Relaxed structures from a DFT study of the reaction N-H* + SiMe3(NMe2) → N-SiMe3* + HNMe2 (first ligand exchange) on AlN(10-10), with one NH2 on each top Al and one H on each top N

They can include metastable forms and reference structures, such as a clean host or a free molecule. Learned potentials proposed many of the starting structures, and made any amorphous part.

A slab (Al48C5H51N61Si), relaxed in r2SCAN+rVV10 with the first 72 atoms held:
166
Lattice="10.556 0 0 -4.6852 8.7729 0 0 0 32.5" pbc="T T F"
H 1.182 0.505 6
H 3.919 1.971 6
H 6.657 3.428 6
H -1.161 4.895 6
H 1.577 6.352 6
H 4.315 7.818 6
H 2.739 0.37 6.476
H 5.476 1.83 6.475
H 8.215 3.294 6.476
H 0.396 4.754 6.476
H 3.135 6.218 6.476
H 5.872 7.679 6.476
N 1.778 0.233 6.77
N 4.515 1.695 6.77
N 7.253 3.156 6.771
N -0.566 4.62 6.77
N 2.173 6.081 6.771
N 4.91 7.544 6.77
H 8.093 1.277 7.665
H 0.274 2.738 7.665
H 3.012 4.201 7.665
H 5.75 5.662 7.665
H -2.068 7.125 7.665
H 0.67 8.586 7.665
Al 1.391 0.721 8.49
Al 4.128 2.183 8.49
Al 6.866 3.645 8.49
Al -0.952 5.107 8.49
Al 1.786 6.569 8.49
Al 4.524 8.031 8.49
N 8.298 0.921 8.607
N 0.48 2.384 8.607
N 3.218 3.846 8.607
N 5.956 5.308 8.607
N -1.863 6.77 8.607
N 0.875 8.232 8.607
N 3.023 0.95 9.423
N 5.761 2.412 9.423
N -2.057 3.875 9.423
N 0.681 5.337 9.423
N 3.418 6.799 9.423
N -4.4 8.261 9.423
Al 6.633 0.752 9.457
Al 9.371 2.214 9.457
Al 1.553 3.676 9.457
Al 4.29 5.138 9.457
Al 7.028 6.6 9.457
Al -0.79 8.062 9.457
Al 0.003 0.001 11.213
N 6.924 0.212 11.232
Al 2.741 1.463 11.213
N -0.894 1.674 11.232
Al 5.479 2.925 11.213
N 1.843 3.136 11.232
Al -2.339 4.387 11.213
N 4.581 4.598 11.232
Al 0.398 5.849 11.213
N -3.237 6.06 11.232
Al 3.136 7.311 11.213
N -0.499 7.522 11.232
Al 5.278 0.001 12.131
N 1.648 0.213 12.116
Al 8.016 1.463 12.131
N 4.386 1.676 12.116
Al 0.198 2.925 12.131
N 7.124 3.138 12.116
Al 2.936 4.387 12.131
N -0.694 4.6 12.116
Al 5.673 5.849 12.131
N 2.043 6.062 12.116
Al -2.145 7.311 12.131
N 4.781 7.524 12.116
Al 1.37 0.732 13.906
N 8.295 0.945 13.92
Al 4.107 2.194 13.906
N 0.477 2.406 13.92
Al 6.844 3.656 13.906
N 3.215 3.869 13.92
Al -0.974 5.118 13.905
N 5.952 5.331 13.919
Al 1.764 6.581 13.905
N -1.866 6.793 13.92
Al 4.502 8.043 13.905
N 0.872 8.256 13.92
Al 6.65 0.733 14.823
N 3.015 0.944 14.806
Al -1.168 2.194 14.822
N 5.752 2.406 14.807
Al 1.569 3.656 14.822
N 8.49 3.866 14.805
Al 4.307 5.119 14.821
N 0.672 5.329 14.802
Al -3.511 6.58 14.821
N 3.41 6.792 14.802
Al -0.773 8.043 14.822
N -4.407 8.254 14.804
Al 10.543 0.022 16.579
N 6.931 0.222 16.612
Al 2.724 1.482 16.582
N -0.885 1.682 16.613
Al 5.462 2.945 16.583
N 1.852 3.143 16.612
Al 8.2 4.406 16.58
N 4.59 4.606 16.611
Al 0.38 5.871 16.576
N -3.23 6.066 16.61
Al 3.117 7.334 16.575
N -0.493 7.531 16.611
N 1.652 0.189 17.431
N 4.388 1.654 17.436
N 7.127 3.114 17.436
N -0.691 4.578 17.426
N 2.045 6.041 17.421
N 4.782 7.503 17.423
Al 8.039 1.449 17.547
Al 0.218 2.917 17.544
Al 2.953 4.382 17.539
Al 5.692 5.844 17.54
Al -2.125 7.297 17.542
Al 0.613 8.76 17.549
H 1.445 0.546 18.373
H 4.181 2.005 18.379
H 6.923 3.465 18.379
H -0.897 4.944 18.365
H 1.833 6.405 18.36
H 4.576 7.862 18.365
N 8.447 0.951 19.26
N 0.605 2.431 19.267
N 3.331 3.911 19.268
N 6.064 5.372 19.266
N -1.739 6.784 19.256
N 1.019 8.259 19.254
H 9.411 1.094 19.545
H 1.991 8.389 19.514
H 1.564 2.59 19.559
H 4.293 4.07 19.554
H 7.029 5.44 19.568
H -0.801 6.99 19.586
H 7.858 1.192 20.044
H 0.005 2.707 20.033
H 2.733 4.221 20.023
H 5.481 5.667 20.037
H -2.381 7.009 20.004
H 0.459 8.481 20.074
H 5.871 2.226 20.473
H 2.473 0.355 20.868
H 3.398 1.85 20.968
C 3.063 0.985 21.544
C 5.923 2.529 21.523
H 6.917 2.949 21.702
H 5.204 3.339 21.663
H 2.485 8.171 21.766
N 4.198 0.24 22.066
H -1.454 7.144 22.084
H 2.383 1.339 22.337
Si 5.587 1.097 22.674
C 2.351 8.688 22.719
C -0.905 7.808 22.761
H 7.958 0.464 22.933
H -0.037 7.257 23.126
H 2.242 7.931 23.499
H -1.562 8.02 23.62
C 5.309 1.758 24.408
H 4.465 2.453 24.438
H 6.189 2.293 24.775
H 5.099 0.951 25.114

A slab (Al48C5H51N61Si), relaxed in r2SCAN+rVV10 with the first 72 atoms held:
166
Lattice="10.556 0 0 -4.6852 8.7729 0 0 0 32.5" pbc="T T F"
H 1.182 0.505 6
H 3.919 1.971 6
H 6.657 3.428 6
H -1.161 4.895 6
H 1.577 6.352 6
H 4.315 7.818 6
H 2.739 0.37 6.476
H 5.476 1.83 6.475
H 8.215 3.294 6.476
H 0.396 4.754 6.476
H 3.135 6.218 6.476
H 5.872 7.679 6.476
N 1.778 0.233 6.77
N 4.515 1.695 6.77
N 7.253 3.156 6.771
N -0.566 4.62 6.77
N 2.173 6.081 6.771
N 4.91 7.544 6.77
H 8.093 1.277 7.665
H 0.274 2.738 7.665
H 3.012 4.201 7.665
H 5.75 5.662 7.665
H -2.068 7.125 7.665
H 0.67 8.586 7.665
Al 1.391 0.721 8.49
Al 4.128 2.183 8.49
Al 6.866 3.645 8.49
Al -0.952 5.107 8.49
Al 1.786 6.569 8.49
Al 4.524 8.031 8.49
N 8.298 0.921 8.607
N 0.48 2.384 8.607
N 3.218 3.846 8.607
N 5.956 5.308 8.607
N -1.863 6.77 8.607
N 0.875 8.232 8.607
N 3.023 0.95 9.423
N 5.761 2.412 9.423
N -2.057 3.875 9.423
N 0.681 5.337 9.423
N 3.418 6.799 9.423
N -4.4 8.261 9.423
Al 6.633 0.752 9.457
Al 9.371 2.214 9.457
Al 1.553 3.676 9.457
Al 4.29 5.138 9.457
Al 7.028 6.6 9.457
Al -0.79 8.062 9.457
Al 0.003 0.001 11.213
N 6.924 0.212 11.232
Al 2.741 1.463 11.213
N -0.894 1.674 11.232
Al 5.479 2.925 11.213
N 1.843 3.136 11.232
Al -2.339 4.387 11.213
N 4.581 4.598 11.232
Al 0.398 5.849 11.213
N -3.237 6.06 11.232
Al 3.136 7.311 11.213
N -0.499 7.522 11.232
Al 5.278 0.001 12.131
N 1.648 0.213 12.116
Al 8.016 1.463 12.131
N 4.386 1.676 12.116
Al 0.198 2.925 12.131
N 7.124 3.138 12.116
Al 2.936 4.387 12.131
N -0.694 4.6 12.116
Al 5.673 5.849 12.131
N 2.043 6.062 12.116
Al -2.145 7.311 12.131
N 4.781 7.524 12.116
Al 1.369 0.732 13.906
N 8.295 0.945 13.918
Al 4.107 2.194 13.905
N 0.477 2.406 13.919
Al 6.844 3.656 13.906
N 3.215 3.869 13.92
Al -0.974 5.118 13.905
N 5.952 5.33 13.92
Al 1.764 6.58 13.906
N -1.867 6.793 13.92
Al 4.502 8.043 13.905
N 0.872 8.255 13.919
Al 6.65 0.732 14.821
N 3.015 0.943 14.805
Al -1.169 2.194 14.821
N 5.752 2.405 14.805
Al 1.57 3.656 14.822
N -2.066 3.868 14.806
Al 4.307 5.118 14.823
N 0.671 5.328 14.803
Al -3.512 6.58 14.822
N 3.412 6.791 14.802
Al -0.773 8.042 14.821
N -4.408 8.253 14.804
Al 10.54 0.021 16.578
N 6.933 0.221 16.608
Al 2.724 1.483 16.58
N -0.887 1.682 16.61
Al 5.461 2.944 16.581
N 1.851 3.143 16.612
Al 8.199 4.408 16.581
N 4.59 4.604 16.613
Al 0.383 5.868 16.579
N -3.231 6.068 16.614
Al 3.117 7.331 16.576
N -0.493 7.527 16.61
N 1.649 0.192 17.425
N 4.389 1.65 17.431
N 7.126 3.117 17.43
N -0.692 4.577 17.434
N 2.049 6.033 17.419
N 4.782 7.502 17.429
Al 8.036 1.454 17.541
Al 0.219 2.91 17.543
Al 2.956 4.377 17.547
Al 5.691 5.838 17.546
Al -2.126 7.304 17.54
Al 0.613 8.757 17.544
H 1.837 6.429 18.348
H 1.445 0.546 18.369
H 4.187 1.994 18.377
H 6.92 3.471 18.373
H -0.898 4.927 18.378
H 4.578 7.854 18.373
N 1.07 8.231 19.222
N 8.416 0.979 19.27
N 0.603 2.409 19.263
N 3.332 3.89 19.273
N 6.067 5.353 19.272
N -1.773 6.833 19.273
H 2.03 8.442 19.478
H 9.379 1.11 19.564
H 1.564 2.573 19.55
H 4.294 4.024 19.567
H 7.024 5.508 19.572
H -0.824 6.957 19.604
H 7.822 1.289 20.028
H 0.012 2.722 20.022
H 2.738 4.197 20.033
H 5.461 5.637 20.031
H -2.386 7.152 20.012
H 0.52 8.28 20.071
H 0.648 5.373 20.528
H 3.049 7.222 21.091
C 0.468 5.212 21.595
H -0.607 5.069 21.725
H 5.043 1.347 21.804
H 3.008 0.019 21.875
H 0.96 4.278 21.884
C 2.951 6.884 22.126
H 6.597 0.589 22.162
H 3.482 5.932 22.217
N 0.259 8.073 22.265
C 5.544 0.61 22.445
H -1.603 7.105 22.4
C -1.165 8.094 22.549
Si 1.164 6.623 22.604
H 3.465 7.602 22.769
H 5.474 0.973 23.483
H -1.387 8.41 23.581
C 1.066 6.168 24.421
H 1.631 5.257 24.636
H 0.033 5.993 24.734
H 1.471 6.964 25.052

A slab (Al48C5H51N61Si), relaxed in r2SCAN+rVV10 with the first 72 atoms held:
166
Lattice="10.556 0 0 -4.6852 8.7729 0 0 0 32.5" pbc="T T F"
H 1.182 0.505 6
H 3.919 1.971 6
H 6.657 3.428 6
H -1.161 4.895 6
H 1.577 6.352 6
H 4.315 7.818 6
H 2.739 0.37 6.476
H 5.476 1.83 6.475
H 8.215 3.294 6.476
H 0.396 4.754 6.476
H 3.135 6.218 6.476
H 5.872 7.679 6.476
N 1.778 0.233 6.77
N 4.515 1.695 6.77
N 7.253 3.156 6.771
N -0.566 4.62 6.77
N 2.173 6.081 6.771
N 4.91 7.544 6.77
H 8.093 1.277 7.665
H 0.274 2.738 7.665
H 3.012 4.201 7.665
H 5.75 5.662 7.665
H -2.068 7.125 7.665
H 0.67 8.586 7.665
Al 1.391 0.721 8.49
Al 4.128 2.183 8.49
Al 6.866 3.645 8.49
Al -0.952 5.107 8.49
Al 1.786 6.569 8.49
Al 4.524 8.031 8.49
N 8.298 0.921 8.607
N 0.48 2.384 8.607
N 3.218 3.846 8.607
N 5.956 5.308 8.607
N -1.863 6.77 8.607
N 0.875 8.232 8.607
N 3.023 0.95 9.423
N 5.761 2.412 9.423
N -2.057 3.875 9.423
N 0.681 5.337 9.423
N 3.418 6.799 9.423
N -4.4 8.261 9.423
Al 6.633 0.752 9.457
Al 9.371 2.214 9.457
Al 1.553 3.676 9.457
Al 4.29 5.138 9.457
Al 7.028 6.6 9.457
Al -0.79 8.062 9.457
Al 0.003 0.001 11.213
N 6.924 0.212 11.232
Al 2.741 1.463 11.213
N -0.894 1.674 11.232
Al 5.479 2.925 11.213
N 1.843 3.136 11.232
Al -2.339 4.387 11.213
N 4.581 4.598 11.232
Al 0.398 5.849 11.213
N -3.237 6.06 11.232
Al 3.136 7.311 11.213
N -0.499 7.522 11.232
Al 5.278 0.001 12.131
N 1.648 0.213 12.116
Al 8.016 1.463 12.131
N 4.386 1.676 12.116
Al 0.198 2.925 12.131
N 7.124 3.138 12.116
Al 2.936 4.387 12.131
N -0.694 4.6 12.116
Al 5.673 5.849 12.131
N 2.043 6.062 12.116
Al -2.145 7.311 12.131
N 4.781 7.524 12.116
Al 1.369 0.732 13.905
N 8.296 0.944 13.919
Al 4.107 2.194 13.905
N 0.477 2.407 13.92
Al 6.845 3.657 13.905
N 3.215 3.869 13.92
Al -0.974 5.118 13.906
N 5.952 5.331 13.92
Al 1.764 6.58 13.905
N -1.867 6.792 13.919
Al 4.502 8.042 13.905
N 0.871 8.255 13.919
Al 6.65 0.732 14.819
N 3.014 0.943 14.804
Al -1.168 2.194 14.822
N 5.753 2.405 14.805
Al 1.57 3.656 14.823
N -2.066 3.867 14.805
Al 4.307 5.118 14.823
N 0.672 5.329 14.805
Al -3.511 6.58 14.823
N 3.409 6.79 14.803
Al -0.775 8.042 14.82
N -4.407 8.254 14.803
Al 10.54 0.02 16.578
N 6.932 0.217 16.607
Al 2.722 1.484 16.578
N -0.886 1.683 16.612
Al 5.462 2.947 16.58
N 1.852 3.145 16.614
Al 8.199 4.406 16.581
N 4.589 4.606 16.614
Al 0.38 5.87 16.579
N -3.229 6.066 16.614
Al 3.121 7.331 16.577
N -0.494 7.529 16.609
N 1.65 0.191 17.429
N 4.388 1.654 17.425
N 7.127 3.112 17.431
N -0.692 4.578 17.43
N 2.045 6.041 17.431
N 4.786 7.497 17.421
Al 8.035 1.448 17.545
Al 0.218 2.916 17.544
Al 2.957 4.377 17.547
Al 5.694 5.84 17.549
Al -2.126 7.3 17.545
Al 0.613 8.764 17.529
H 1.444 0.544 18.372
H 4.184 2.006 18.369
H 6.923 3.461 18.376
H -0.898 4.935 18.371
H 1.84 6.391 18.375
H 4.574 7.883 18.353
N 8.471 0.929 19.233
N 0.6 2.435 19.269
N 3.342 3.89 19.27
N 6.08 5.353 19.268
N -1.738 6.811 19.267
N 0.963 8.283 19.257
H 9.425 1.116 19.522
H 1.562 2.566 19.566
H 4.303 4.022 19.57
H 7.042 5.473 19.567
H -0.778 6.971 19.557
H 1.912 8.383 19.597
H 0.003 2.718 20.035
H 2.743 4.159 20.04
H 5.484 5.604 20.046
H -2.34 7.074 20.036
H 0.354 8.621 19.991
H 7.881 0.972 20.052
H 5.715 1.98 20.845
H 3.412 6.873 20.893
H 4.917 8.657 21.515
H 1.826 6.754 21.655
H 6.991 2.765 21.768
C 2.857 7.063 21.824
C 6.064 2.191 21.859
H -0.226 7.993 21.891
N 2.929 8.466 22.17
H 5.326 2.844 22.336
C 8.98 0.13 22.385
H 9.026 1.213 22.524
H 3.292 6.415 22.603
Si 6.317 0.623 22.854
C 0.071 8.366 22.873
H 3.932 0.201 23.255
H 4.752 8.43 23.268
H 0.175 7.502 23.534
C 6.72 1.121 24.616
H 7.619 1.74 24.668
H 5.903 1.7 25.054
H 6.885 0.246 25.248

A slab (Al48C5H51N61Si), relaxed in r2SCAN+rVV10 with the first 72 atoms held:
166
Lattice="10.556 0 0 -4.6852 8.7729 0 0 0 32.5" pbc="T T F"
H 1.182 0.505 6
H 3.92 1.971 6
H 6.657 3.428 6
H -1.161 4.895 6
H 1.577 6.352 6
H 4.315 7.818 6
H 2.739 0.37 6.476
H 5.476 1.83 6.475
H 8.215 3.294 6.476
H 0.396 4.754 6.476
H 3.135 6.218 6.476
H 5.872 7.679 6.476
N 1.778 0.233 6.77
N 4.515 1.695 6.77
N 7.253 3.156 6.77
N -0.566 4.62 6.77
N 2.173 6.081 6.771
N 4.91 7.544 6.77
H 8.093 1.277 7.665
H 0.274 2.738 7.665
H 3.012 4.201 7.665
H 5.75 5.662 7.665
H -2.068 7.125 7.665
H 0.67 8.586 7.665
Al 1.391 0.721 8.49
Al 4.128 2.183 8.49
Al 6.866 3.645 8.49
Al -0.952 5.107 8.49
Al 1.786 6.569 8.49
Al 4.524 8.031 8.49
N 8.298 0.921 8.608
N 0.48 2.384 8.607
N 3.218 3.846 8.607
N 5.956 5.308 8.607
N -1.863 6.77 8.607
N 0.875 8.232 8.607
N 3.023 0.95 9.423
N 5.761 2.412 9.423
N -2.057 3.875 9.423
N 0.681 5.337 9.423
N 3.418 6.799 9.423
N -4.4 8.261 9.423
Al 6.633 0.752 9.457
Al 9.371 2.214 9.457
Al 1.553 3.676 9.457
Al 4.29 5.138 9.457
Al 7.028 6.6 9.457
Al -0.79 8.062 9.457
Al 0.003 0.001 11.213
N 6.924 0.212 11.232
Al 2.741 1.463 11.213
N -0.894 1.674 11.232
Al 5.479 2.925 11.213
N 1.844 3.136 11.232
Al -2.339 4.387 11.213
N 4.581 4.598 11.232
Al 0.398 5.849 11.213
N -3.237 6.06 11.232
Al 3.136 7.311 11.213
N -0.499 7.522 11.232
Al 5.278 0.001 12.131
N 1.648 0.214 12.116
Al 8.016 1.463 12.131
N 4.386 1.676 12.116
Al 0.198 2.925 12.131
N 7.124 3.138 12.116
Al 2.936 4.387 12.131
N -0.694 4.6 12.116
Al 5.673 5.849 12.131
N 2.043 6.062 12.116
Al -2.145 7.311 12.131
N 4.781 7.524 12.116
Al 1.37 0.732 13.906
N 8.295 0.945 13.92
Al 4.107 2.194 13.906
N 0.477 2.406 13.92
Al 6.844 3.656 13.906
N 3.215 3.869 13.92
Al -0.974 5.118 13.906
N 5.952 5.33 13.919
Al 1.764 6.58 13.905
N -1.866 6.793 13.92
Al 4.502 8.043 13.905
N 0.872 8.256 13.92
Al 6.65 0.733 14.823
N 3.015 0.944 14.806
Al -1.168 2.194 14.823
N 5.752 2.405 14.807
Al 1.57 3.656 14.822
N 8.49 3.866 14.805
Al 4.307 5.118 14.822
N 0.672 5.329 14.803
Al -3.511 6.58 14.821
N 3.41 6.792 14.803
Al -0.773 8.043 14.822
N -4.407 8.254 14.804
Al 10.543 0.021 16.579
N 6.931 0.221 16.612
Al 2.724 1.482 16.582
N -0.885 1.682 16.613
Al 5.462 2.945 16.583
N 1.852 3.142 16.613
Al 8.2 4.406 16.58
N 4.59 4.605 16.612
Al 0.38 5.87 16.577
N -3.23 6.065 16.61
Al 3.117 7.334 16.576
N -0.493 7.531 16.611
N 1.652 0.189 17.431
N 4.388 1.653 17.436
N 7.127 3.114 17.435
N -0.691 4.577 17.426
N 2.045 6.04 17.421
N 4.782 7.502 17.424
Al 8.039 1.449 17.547
Al 0.218 2.916 17.544
Al 2.954 4.381 17.54
Al 5.692 5.842 17.541
Al -2.124 7.297 17.541
Al 0.613 8.759 17.549
H 1.447 0.545 18.373
H 4.182 2.001 18.38
H 6.923 3.467 18.378
H -0.897 4.942 18.365
H 1.833 6.405 18.36
H 4.576 7.86 18.366
N 8.444 0.951 19.261
N 0.606 2.43 19.267
N 3.328 3.909 19.27
N 6.068 5.366 19.265
N -1.739 6.786 19.256
N 1.019 8.256 19.253
H 9.408 1.092 19.547
H 1.992 8.391 19.513
H 1.564 2.593 19.559
H 4.292 4.057 19.556
H 7.032 5.443 19.567
H -0.801 6.988 19.586
H 7.855 1.196 20.044
H 0.004 2.703 20.033
H 2.736 4.236 20.024
H 5.48 5.647 20.038
H -2.38 7.017 20.004
H 0.458 8.477 20.072
H 5.863 2.228 20.496
H 2.45 0.338 20.907
H 3.356 1.841 21.039
C 5.903 2.519 21.55
C 3.043 0.955 21.593
H 6.89 2.95 21.741
H 5.172 3.316 21.695
H 2.485 8.157 21.751
N 4.196 0.209 22.071
H -1.448 7.109 22.064
H 2.371 1.272 22.408
Si 5.583 1.068 22.683
C -0.881 7.755 22.744
C 2.355 8.67 22.706
H 7.96 0.452 22.914
H 0 7.197 23.065
H 2.259 7.91 23.485
H -1.512 7.938 23.628
C 5.305 1.704 24.426
H 4.458 2.393 24.468
H 6.183 2.238 24.799
H 5.101 0.885 25.12

A slab (Al48C3H44N60Si), relaxed in r2SCAN+rVV10 with the first 72 atoms held:
156
Lattice="10.556 0 0 -4.6852 8.7729 0 0 0 32.5" pbc="T T F"
H 1.182 0.505 6
H 3.919 1.971 6
H 6.657 3.428 6
H -1.161 4.895 6
H 1.577 6.352 6
H 4.315 7.818 6
H 2.739 0.37 6.476
H 5.476 1.83 6.475
H 8.215 3.294 6.476
H 0.396 4.754 6.476
H 3.135 6.218 6.476
H 5.872 7.679 6.476
N 1.778 0.233 6.77
N 4.515 1.695 6.77
N 7.253 3.156 6.771
N -0.566 4.62 6.77
N 2.173 6.081 6.771
N 4.91 7.544 6.77
H 8.093 1.277 7.665
H 0.274 2.738 7.665
H 3.012 4.201 7.665
H 5.75 5.662 7.665
H -2.068 7.125 7.665
H 0.67 8.586 7.665
Al 1.391 0.721 8.49
Al 4.128 2.183 8.49
Al 6.866 3.645 8.49
Al -0.952 5.107 8.49
Al 1.786 6.569 8.49
Al 4.524 8.031 8.49
N 8.298 0.921 8.607
N 0.48 2.384 8.607
N 3.218 3.846 8.607
N 5.956 5.308 8.607
N -1.863 6.77 8.607
N 0.875 8.232 8.607
N 3.023 0.95 9.423
N 5.761 2.412 9.423
N -2.057 3.875 9.423
N 0.681 5.337 9.423
N 3.418 6.799 9.423
N -4.4 8.261 9.423
Al 6.633 0.752 9.457
Al 9.371 2.214 9.457
Al 1.553 3.676 9.457
Al 4.29 5.138 9.457
Al 7.028 6.6 9.457
Al -0.79 8.062 9.457
Al 0.003 0.001 11.213
N 6.924 0.212 11.232
Al 2.741 1.463 11.213
N -0.894 1.674 11.232
Al 5.479 2.925 11.213
N 1.843 3.136 11.232
Al -2.339 4.387 11.213
N 4.581 4.598 11.232
Al 0.398 5.849 11.213
N -3.237 6.06 11.232
Al 3.136 7.311 11.213
N -0.499 7.522 11.232
Al 5.278 0.001 12.131
N 1.648 0.213 12.116
Al 8.016 1.463 12.131
N 4.386 1.676 12.116
Al 0.198 2.925 12.131
N 7.124 3.138 12.116
Al 2.936 4.387 12.131
N -0.694 4.6 12.116
Al 5.673 5.849 12.131
N 2.043 6.062 12.116
Al -2.145 7.311 12.131
N 4.781 7.524 12.116
Al 1.371 0.732 13.906
N 8.293 0.943 13.921
Al 4.106 2.194 13.907
N 0.478 2.407 13.919
Al 6.843 3.655 13.904
N 3.214 3.869 13.92
Al -0.974 5.119 13.905
N 5.951 5.33 13.917
Al 1.763 6.582 13.904
N -1.863 6.795 13.923
Al 4.502 8.043 13.905
N 0.871 8.256 13.922
Al 6.647 0.732 14.826
N 3.015 0.943 14.809
Al -1.167 2.193 14.819
N 5.752 2.405 14.806
Al 1.569 3.657 14.822
N 8.489 3.865 14.8
Al 4.307 5.119 14.82
N 0.672 5.332 14.804
Al -3.512 6.58 14.817
N 3.408 6.792 14.803
Al -0.77 8.045 14.83
N -4.407 8.253 14.802
Al 10.543 0.018 16.577
N 6.924 0.221 16.619
Al 2.721 1.482 16.584
N -0.881 1.68 16.605
Al 5.462 2.946 16.581
N 1.853 3.144 16.611
Al 8.199 4.404 16.575
N 4.589 4.606 16.608
Al 0.375 5.874 16.577
N -3.233 6.062 16.604
Al 3.117 7.338 16.575
N -0.488 7.54 16.629
N 1.652 0.184 17.436
N 4.382 1.664 17.436
N 7.129 3.111 17.432
N -0.691 4.574 17.414
N 2.04 6.047 17.422
N 4.784 7.497 17.421
Al 8.044 1.447 17.54
Al 0.218 2.919 17.539
Al 2.955 4.383 17.535
Al 5.692 5.838 17.541
Al -2.131 7.287 17.539
Al 5.295 0.008 17.58
H 1.435 0.548 18.373
H 4.181 2.028 18.375
H 6.923 3.457 18.377
H -0.909 4.941 18.351
H 1.861 6.361 18.381
H 4.576 7.872 18.357
N 8.483 0.916 19.231
N -1.716 6.704 19.225
N 0.597 2.441 19.261
N 3.331 3.963 19.266
N 6.07 5.353 19.265
N 1.02 8.44 19.338
H 2.033 8.315 19.394
H 9.445 1.084 19.509
H -0.772 6.942 19.512
H 1.554 2.557 19.575
H 4.285 4.115 19.578
H 7.04 5.408 19.553
H 7.894 1.132 20.022
H -0.008 2.697 20.03
H 2.708 4.194 20.028
H 5.506 5.681 20.037
H -2.315 6.909 20.013
H 2.734 0.301 20.331
H 3.522 1.868 20.539
Si 5.157 0.048 20.938
C 3.468 0.846 20.926
H 6.401 2.203 21.251
H -0.264 6.531 21.669
C 6.29 1.27 21.812
H 3.086 0.906 21.949
H 7.285 0.866 22.013
H 1.443 6.805 22.003
C 0.457 7.278 22.009
H 5.853 1.529 22.781
H 0.218 7.521 23.048

A slab (Al48C3H44N60Si), relaxed in r2SCAN+rVV10 with the first 72 atoms held:
156
Lattice="10.556 0 0 -4.6852 8.7729 0 0 0 32.5" pbc="T T F"
H 1.182 0.505 6
H 3.919 1.971 6
H 6.657 3.428 6
H -1.161 4.895 6
H 1.577 6.352 6
H 4.315 7.818 6
H 2.739 0.37 6.476
H 5.476 1.83 6.475
H 8.215 3.294 6.476
H 0.396 4.754 6.476
H 3.135 6.218 6.476
H 5.872 7.679 6.476
N 1.778 0.233 6.77
N 4.515 1.695 6.77
N 7.253 3.156 6.771
N -0.566 4.62 6.77
N 2.173 6.081 6.771
N 4.91 7.544 6.77
H 8.093 1.277 7.665
H 0.274 2.738 7.665
H 3.012 4.201 7.665
H 5.75 5.662 7.665
H -2.068 7.125 7.665
H 0.67 8.586 7.665
Al 1.391 0.721 8.49
Al 4.128 2.183 8.49
Al 6.866 3.645 8.49
Al -0.952 5.107 8.49
Al 1.786 6.569 8.49
Al 4.524 8.031 8.49
N 8.298 0.921 8.607
N 0.48 2.384 8.607
N 3.218 3.846 8.607
N 5.956 5.308 8.607
N -1.863 6.77 8.607
N 0.875 8.232 8.607
N 3.023 0.95 9.423
N 5.761 2.412 9.423
N -2.057 3.875 9.423
N 0.681 5.337 9.423
N 3.418 6.799 9.423
N -4.4 8.261 9.423
Al 6.633 0.752 9.457
Al 9.371 2.214 9.457
Al 1.553 3.676 9.457
Al 4.29 5.138 9.457
Al 7.028 6.6 9.457
Al -0.79 8.062 9.457
Al 0.003 0.001 11.213
N 6.924 0.212 11.232
Al 2.741 1.463 11.213
N -0.894 1.674 11.232
Al 5.479 2.925 11.213
N 1.843 3.136 11.232
Al -2.339 4.387 11.213
N 4.581 4.598 11.232
Al 0.398 5.849 11.213
N -3.237 6.06 11.232
Al 3.136 7.311 11.213
N -0.499 7.522 11.232
Al 5.278 0.001 12.131
N 1.648 0.213 12.116
Al 8.016 1.463 12.131
N 4.386 1.676 12.116
Al 0.198 2.925 12.131
N 7.124 3.138 12.116
Al 2.936 4.387 12.131
N -0.694 4.6 12.116
Al 5.673 5.849 12.131
N 2.043 6.062 12.116
Al -2.145 7.311 12.131
N 4.781 7.524 12.116
Al 1.37 0.732 13.905
N 8.293 0.943 13.921
Al 4.107 2.194 13.906
N 0.478 2.407 13.919
Al 6.844 3.656 13.904
N 3.214 3.869 13.92
Al -0.973 5.119 13.906
N 5.951 5.33 13.918
Al 1.763 6.582 13.904
N -1.863 6.795 13.923
Al 4.501 8.042 13.905
N 0.871 8.256 13.921
Al 6.648 0.731 14.825
N 3.014 0.943 14.807
Al -1.168 2.193 14.819
N 5.753 2.405 14.805
Al 1.569 3.658 14.821
N 8.489 3.865 14.8
Al 4.307 5.119 14.821
N 0.673 5.333 14.806
Al -3.511 6.58 14.819
N 3.407 6.791 14.805
Al -0.77 8.045 14.83
N -4.406 8.253 14.8
Al 10.543 0.018 16.575
N 6.923 0.219 16.618
Al 2.719 1.483 16.58
N -0.883 1.68 16.605
Al 5.464 2.947 16.579
N 1.85 3.144 16.61
Al 8.2 4.403 16.576
N 4.589 4.606 16.61
Al 0.376 5.875 16.579
N -3.231 6.062 16.605
Al 3.118 7.336 16.578
N -0.485 7.542 16.629
N 1.652 0.184 17.433
N 4.38 1.669 17.43
N 7.132 3.107 17.433
N -0.692 4.578 17.415
N 2.042 6.044 17.431
N 4.786 7.496 17.418
Al 8.044 1.441 17.543
Al 0.214 2.921 17.537
Al 2.956 4.375 17.538
Al 5.694 5.84 17.541
Al -2.126 7.287 17.543
Al 5.293 0.017 17.575
H 1.429 0.538 18.372
H 4.172 2.048 18.364
H 6.926 3.458 18.376
H -0.908 4.95 18.352
H 1.862 6.343 18.393
H 4.576 7.877 18.352
N 8.494 0.886 19.225
N -1.714 6.716 19.234
N 0.582 2.45 19.263
N 3.335 3.914 19.262
N 6.066 5.348 19.263
N 0.978 8.475 19.349
H 1.967 8.238 19.432
H 9.45 1.079 19.51
H -0.797 7.025 19.546
H 1.536 2.571 19.582
H 4.286 4.075 19.575
H 7.032 5.397 19.565
H 2.909 0.909 19.984
H 7.895 1.077 20.014
H -0.03 2.713 20.024
H 2.715 4.12 20.032
H 5.49 5.654 20.036
H -2.356 6.92 19.988
H 5.983 2.719 20.496
Si 5.183 0.356 20.883
C 3.336 0.673 20.959
C 6.013 1.994 21.315
H -1.893 8.587 21.355
H 3.133 1.524 21.613
H 7.056 1.886 21.626
H 0.463 6.953 22.086
H 5.485 2.446 22.16
H 2.051 7.715 22.209
C 0.974 7.91 22.224
H 0.723 8.285 23.219
